Relaxed point defects in MgAl2GeN4 (I-42m)

Each is one defect in a periodic cell, named by the atoms that it adds and removes. Nearby atoms may have rearranged, and its site needn't be the most stable one. Unless it was free, the lattice is the bulk crystal's, which may come from another functional.

One N vacancy (Al20Ge10Mg10N39, charge -1), loosely relaxed in HSE06:
79
Lattice="-4.5014 0 8.7158 -9.0028 4.5014 0 -6.7521 -6.7521 -4.3579" pbc="T T T"
Mg -6.763 -6.748 -4.329
N -7.968 -5.546 -3.21
N -10.057 -3.456 -3.212
Al -6.615 -4.555 -2.296
Al -13.565 -2.12 -2.299
Al -11.28 -4.479 -2.178
Al -8.979 -2.284 -2.182
Al -11.239 -0.009 -2.195
N -7.733 -3.36 -1.18
N -12.364 -3.234 -1.186
N -10.187 -1.218 -1.156
N -10.224 -5.692 -1.145
N -5.691 -1.203 -1.143
N -12.318 1.17 -1.141
N -7.806 1.184 -1.149
Mg -13.619 -0.129 -0.057
Mg -13.535 -4.472 0.001
Mg -8.97 -4.533 0.005
Ge -11.265 -2.25 -0.022
Ge -6.733 -2.276 -0.018
Mg -9.007 -0.004 0.007
Mg -4.494 -0.022 0.044
Ge -11.264 2.236 0.005
Ge -6.767 2.223 0.017
Ge -15.598 -2.111 0.138
N -10.211 -3.304 1.123
N -5.689 -3.313 1.132
N -12.3 -1.206 1.13
N -7.789 -1.217 1.123
N -7.808 3.283 1.137
N -3.276 -1.214 1.178
N -10.197 1.217 1.157
N -5.71 1.189 1.164
N -14.714 -3.401 1.265
N -16.885 -1.213 1.261
Al -11.259 -4.501 2.177
Al -18.044 -2.264 2.222
Al -13.511 -2.27 2.163
Al -9.002 -2.251 2.156
Al -4.491 -2.268 2.179
Al -15.756 -0.016 2.169
Al -11.261 0.01 2.161
Al -6.758 -0.014 2.182
Al -2.218 0.014 2.214
Al -9.002 2.29 2.211
N -10.08 -5.538 3.238
N -16.986 -3.493 3.229
N -12.458 -3.46 3.22
N -7.943 -3.431 3.183
N -5.544 -1.056 3.207
N -14.522 -1.041 3.201
N -10.047 -1.035 3.177
N -7.958 1.042 3.207
N -12.438 1.055 3.226
N -9.971 3.54 3.262
Ge -8.984 -4.477 4.332
Mg -15.731 -2.27 4.304
Mg -11.259 -2.226 4.32
Ge -13.513 -4.514 4.362
Mg -6.75 -2.254 4.354
Ge -13.494 -0.001 4.359
Ge -9.003 -0.007 4.35
Ge -4.505 0.002 4.361
Mg -11.208 2.296 4.361
N -10.015 -3.362 5.424
N -16.873 -1.025 5.411
N -12.454 -1.06 5.506
N -7.941 -1.04 5.501
N -10.062 1.022 5.503
N -14.542 1.05 5.503
N -5.558 1.053 5.497
N -12.47 3.446 5.512
Al -8.989 -2.244 6.529
Al -11.256 -0.016 6.537
Al -6.752 0.004 6.543
Al -13.507 2.243 6.54
Al -9.021 2.195 6.575
N -5.712 -1.215 7.571
N -7.808 1.16 7.608

One N vacancy (Al20Ge10Mg10N39, charge -3), loosely relaxed in HSE06:
79
Lattice="-4.5014 0 8.7158 -9.0028 4.5014 0 -6.7521 -6.7521 -4.3579" pbc="T T T"
Mg -15.75 -2.24 -4.284
N -10.059 -3.442 -3.253
N -7.973 -5.521 -3.207
Al -11.21 -4.522 -2.198
Al -9.041 -2.228 -2.203
Al -11.284 -0.012 -2.188
Al -6.685 -4.49 -2.137
Al -13.567 -2.281 -2.131
N -12.2 -3.348 -1.171
N -7.869 -3.223 -1.167
N -10.216 -1.174 -1.152
N -7.812 1.156 -1.165
N -10.196 -5.728 -1.148
N -5.71 -1.201 -1.148
N -12.324 1.188 -1.141
Ge -15.407 -2.092 -0.073
Mg -13.699 -0.124 -0.11
Mg -8.946 -4.548 0.007
Mg -13.532 -4.422 -0.011
Ge -11.243 -2.262 -0.015
Ge -6.766 -2.268 -0.011
Mg -9.013 -0.006 0.017
Mg -4.491 -0.037 0.023
Ge -11.264 2.233 0.006
Ge -6.754 2.196 -0.009
N -10.195 -3.3 1.148
N -12.307 -1.202 1.114
N -7.786 3.233 1.098
N -5.713 -3.272 1.163
N -7.799 -1.198 1.158
N -3.281 -1.213 1.168
N -10.196 1.218 1.162
N -5.689 1.168 1.152
N -14.69 -3.416 1.296
N -16.906 -1.213 1.268
Al -13.539 -2.258 2.148
Al -15.781 -0.047 2.14
Al -11.248 -4.501 2.182
Al -18.034 -2.255 2.21
Al -9.001 -2.261 2.185
Al -4.499 -2.255 2.179
Al -11.272 0.012 2.151
Al -6.748 -0.008 2.191
Al -2.2 0.014 2.205
Al -8.971 2.302 2.216
N -16.992 -3.51 3.217
N -12.447 -3.448 3.204
N -7.954 -3.446 3.22
N -14.533 -1.026 3.211
N -10.055 -1.023 3.185
N -5.544 -1.049 3.224
N -7.945 1.04 3.218
N -12.435 1.074 3.225
N -9.974 3.537 3.207
N -10.101 -5.557 3.253
Ge -13.498 -4.501 4.343
Mg -15.77 -2.261 4.294
Mg -11.271 -2.229 4.317
Ge -13.508 0.019 4.348
Ge -9.018 -4.504 4.365
Mg -6.76 -2.259 4.354
Ge -9.001 -0.001 4.355
Ge -4.492 0.001 4.369
Mg -11.181 2.333 4.354
N -10.05 -3.365 5.425
N -16.929 -1.063 5.464
N -12.469 -1.042 5.482
N -7.947 -1.043 5.51
N -10.064 1.026 5.5
N -14.562 1.052 5.509
N -5.55 1.052 5.498
N -12.475 3.431 5.521
Al -9.019 -2.261 6.532
Al -11.263 -0.021 6.519
Al -6.746 0.007 6.544
Al -13.511 2.237 6.547
Al -9.006 2.21 6.567
N -5.705 -1.211 7.582
N -7.802 1.148 7.609

One N vacancy (Al20Ge10Mg10N39, charge -2, atomic moments summing to 0.4 μB), loosely relaxed in HSE06:
79
Lattice="-4.5014 0 8.7158 -9.0028 4.5014 0 -6.7521 -6.7521 -4.3579" pbc="T T T"
Mg -15.749 -2.241 -4.303
N -7.962 -5.537 -3.205
N -10.055 -3.452 -3.233
Al -11.238 -4.506 -2.183
Al -6.653 -4.512 -2.2
Al -13.533 -2.174 -2.211
Al -9.017 -2.248 -2.193
Al -11.263 -0.005 -2.195
N -12.271 -3.307 -1.176
N -7.821 -3.27 -1.173
N -10.208 -1.191 -1.156
N -7.807 1.176 -1.15
N -10.202 -5.718 -1.146
N -5.7 -1.2 -1.146
N -12.321 1.183 -1.145
Mg -13.673 -0.157 -0.123
Mg -13.525 -4.455 -0.002
Mg -8.96 -4.532 0.003
Ge -11.256 -2.257 -0.02
Ge -6.753 -2.269 -0.018
Mg -9.01 -0.007 0.01
Mg -4.491 -0.03 0.03
Ge -11.264 2.233 0.001
Ge -6.758 2.215 0.014
Ge -15.568 -2.093 0.081
N -10.202 -3.302 1.138
N -5.702 -3.305 1.134
N -12.308 -1.206 1.119
N -7.792 -1.204 1.143
N -7.788 3.268 1.137
N -3.276 -1.214 1.17
N -10.196 1.217 1.157
N -5.694 1.178 1.159
N -14.706 -3.405 1.274
N -16.892 -1.212 1.268
Al -11.251 -4.502 2.177
Al -18.038 -2.266 2.218
Al -13.52 -2.265 2.155
Al -9.003 -2.252 2.169
Al -4.497 -2.268 2.167
Al -15.766 -0.022 2.163
Al -11.269 0.009 2.15
Al -6.751 -0.01 2.186
Al -2.203 0.008 2.209
Al -8.987 2.289 2.21
N -10.085 -5.549 3.239
N -16.985 -3.503 3.224
N -12.452 -3.458 3.209
N -7.949 -3.434 3.198
N -5.542 -1.057 3.209
N -14.524 -1.034 3.201
N -10.053 -1.027 3.18
N -7.949 1.042 3.214
N -12.438 1.065 3.219
N -9.967 3.53 3.239
Ge -9 -4.489 4.345
Mg -15.741 -2.27 4.294
Mg -11.267 -2.227 4.318
Ge -13.498 -4.51 4.357
Mg -6.754 -2.255 4.353
Ge -13.499 0.011 4.351
Ge -9.002 -0.004 4.352
Ge -4.497 -0.004 4.36
Mg -11.196 2.305 4.354
N -10.033 -3.364 5.42
N -16.883 -1.038 5.414
N -12.462 -1.047 5.493
N -7.943 -1.041 5.505
N -10.062 1.024 5.502
N -5.55 1.047 5.497
N -14.549 1.055 5.503
N -12.468 3.438 5.512
Al -9.006 -2.253 6.53
Al -11.26 -0.015 6.531
Al -6.745 0.002 6.544
Al -13.505 2.241 6.543
Al -9.013 2.2 6.572
N -5.702 -1.212 7.579
N -7.799 1.156 7.607
